Relaxed crystal structures

CuSbS2 (Pnma), relaxed in r2SCAN+D4:
{"group": "Pnma", "cell": {"a": 6.047, "b": 3.773, "c": 14.423}, "sites": [["Sb", "4c", 0.2269, 0.25, 0.0641], ["Cu", "4c", 0.746, 0.75, 0.1736], ["S", "4c", 0.6221, 0.25, 0.0988], ["S", "4c", 0.1217, 0.75, 0.1777]]}

Sb2S3 (R-3m), relaxed in r2SCAN+D4:
{"group": "R-3m", "cell": {"a": 3.892, "c": 28.026}, "sites": [["Sb", "6c", 0, 0, 0.3979], ["S", "3a", 0, 0, 0], ["S", "6c", 0, 0, 0.218]]}

Ga4Sb3S4 (P312), relaxed in r2SCAN+D4:
{"group": "P312", "cell": {"a": 7.134, "c": 13.605}, "sites": [["Ga", "2i", "2/3", "1/3", 0.0894], ["Ga", "6l", 0.1669, 0.3348, 0.0896], ["S", "2h", "1/3", "2/3", 0.1702], ["S", "6l", 0.3331, 0.1676, 0.1681], ["Sb", "6l", 0.3334, -0.0003, 0.441]]}

Ga2SbS2 (P-3), relaxed in r2SCAN+D4:
{"group": "P-3", "cell": {"a": 7.146, "c": 34.957}, "sites": [["Ga", "2c", 0, 0, 0.0348], ["Ga", "6g", 0.4996, 0.0003, 0.0348], ["S", "2d", "1/3", "2/3", 0.9343], ["S", "6g", 0.1678, 0.3334, 0.0654], ["Sb", "6g", 0.3346, 0.0021, 0.1713], ["Sb", "6g", 0.3324, 0.3345, 0.2171], ["S", "2d", "1/3", "2/3", 0.3224], ["S", "6g", 0.3333, 0.1648, 0.323], ["Ga", "2d", "1/3", "2/3", 0.6464], ["Ga", "6g", 0.1685, 0.3342, 0.3535], ["Ga", "2d", "1/3", "2/3", 0.5767], ["Ga", "6g", 0.1678, 0.3339, 0.4232], ["S", "2d", "1/3", "2/3", 0.454], ["S", "6g", 0.3331, 0.1658, 0.4538]]}

Ga4Sb3S4 (C2), no spin, relaxed in r2SCAN+D4:
{"group": "C2", "cell": {"a": 7.135, "b": 12.357, "c": 13.684, "beta": 97.95}, "sites": [["Ga", "4c", 0.5237, 0.1662, 0.0898], ["Ga", "4c", 0.0243, 0.1667, 0.0899], ["Ga", "4c", 0.7745, 0.4152, 0.09], ["Ga", "4c", 0.2729, 0.4157, 0.0899], ["S", "4c", 0.295, 0.0819, 0.1687], ["S", "4c", 0.7952, 0.0831, 0.1685], ["S", "4c", 0.0456, 0.3327, 0.1708], ["S", "4c", 0.5439, 0.3328, 0.1693], ["Sb", "4c", 0.3153, 0.1671, 0.4429], ["Sb", "4c", 0.822, 0.3312, 0.437], ["Sb", "4c", 0.3156, 0.495, 0.4426]]}

W7Sb8S14 (P3), relaxed in r2SCAN+D4:
{"group": "P3", "cell": {"a": 8.355, "c": 11.905}, "sites": [["W", "1a", 0, 0, 0], ["W", "3d", 0.143, 0.4285, 0.0015], ["W", "3d", 0.4288, 0.286, 0.0019], ["S", "1b", "1/3", "2/3", 0.1335], ["S", "3d", 0.4756, 0.0947, 0.1337], ["S", "3d", 0.7631, 0.9531, 0.1322], ["S", "1b", "1/3", "2/3", 0.8697], ["S", "3d", 0.476, 0.0959, 0.8707], ["S", "3d", 0.761, 0.9524, 0.8691], ["Sb", "1c", "2/3", "1/3", 0.4353], ["Sb", "3d", 0.1607, 0.3346, 0.4346], ["Sb", "1a", 0, 0, 0.567], ["Sb", "3d", 0.5063, -0.0008, 0.5681]]}

Ga2SbS2 (P-3), relaxed in r2SCAN+D4:
{"group": "P-3", "cell": {"a": 7.185, "c": 33.164}, "sites": [["Ga", "2c", 0, 0, 0.0367], ["Ga", "6g", 0.5, 0, 0.0367], ["S", "2d", "1/3", "2/3", 0.9313], ["S", "6g", 0.1667, 0.3333, 0.0687], ["S", "2c", 0, 0, 0.166], ["S", "6g", 0.5003, 0.0006, 0.1654], ["Ga", "2d", "1/3", "2/3", 0.8023], ["Ga", "6g", 0.1673, 0.3347, 0.1975], ["Ga", "2d", "1/3", "2/3", 0.7286], ["Ga", "6g", 0.1678, 0.3354, 0.271], ["S", "2c", 0, 0, 0.302], ["S", "6g", 0.4999, 0, 0.3036], ["Sb", "2c", 0, 0, 0.4143], ["Sb", "2d", "1/3", "2/3", 0.4133], ["Sb", "2d", "1/3", "2/3", 0.5866], ["Sb", "6g", 0.3346, -0.0002, 0.4613]]}

Ga2SbS2 (P3), relaxed in r2SCAN+D4:
{"group": "P3", "cell": {"a": 7.141, "c": 34.983}, "sites": [["Ga", "1a", 0, 0, 0.0348], ["Ga", "3d", 0.5002, 0.0014, 0.0348], ["Ga", "1a", 0, 0, 0.9652], ["Ga", "3d", 0.5012, 0.0015, 0.9651], ["S", "1c", "2/3", "1/3", 0.0661], ["S", "3d", 0.1679, 0.3336, 0.0654], ["S", "1c", "2/3", "1/3", 0.9338], ["S", "3d", 0.1657, 0.3336, 0.9347], ["Sb", "3d", 0.3346, 0.0021, 0.1712], ["Sb", "3d", 0.3325, 0.3345, 0.217], ["Sb", "3d", 0.6666, 0.0003, 0.8286], ["Sb", "3d", 0.6667, 0.6663, 0.7828], ["S", "1b", "1/3", "2/3", 0.3222], ["S", "3d", 0.3333, 0.1649, 0.3228], ["Ga", "1c", "2/3", "1/3", 0.3535], ["Ga", "3d", 0.1684, 0.3342, 0.3533], ["Ga", "1c", "2/3", "1/3", 0.4231], ["Ga", "3d", 0.1677, 0.3339, 0.423], ["S", "1b", "1/3", "2/3", 0.4538], ["S", "3d", 0.3331, 0.1659, 0.4536], ["S", "1c", "2/3", "1/3", 0.5458], ["S", "3d", 0.1672, 0.3331, 0.5461], ["Ga", "1b", "1/3", "2/3", 0.5766], ["Ga", "3d", 0.3339, 0.1662, 0.5767], ["Ga", "1b", "1/3", "2/3", 0.6462], ["Ga", "3d", 0.3342, 0.1658, 0.6463], ["S", "1c", "2/3", "1/3", 0.6775], ["S", "3d", 0.1684, 0.3333, 0.6769]]}
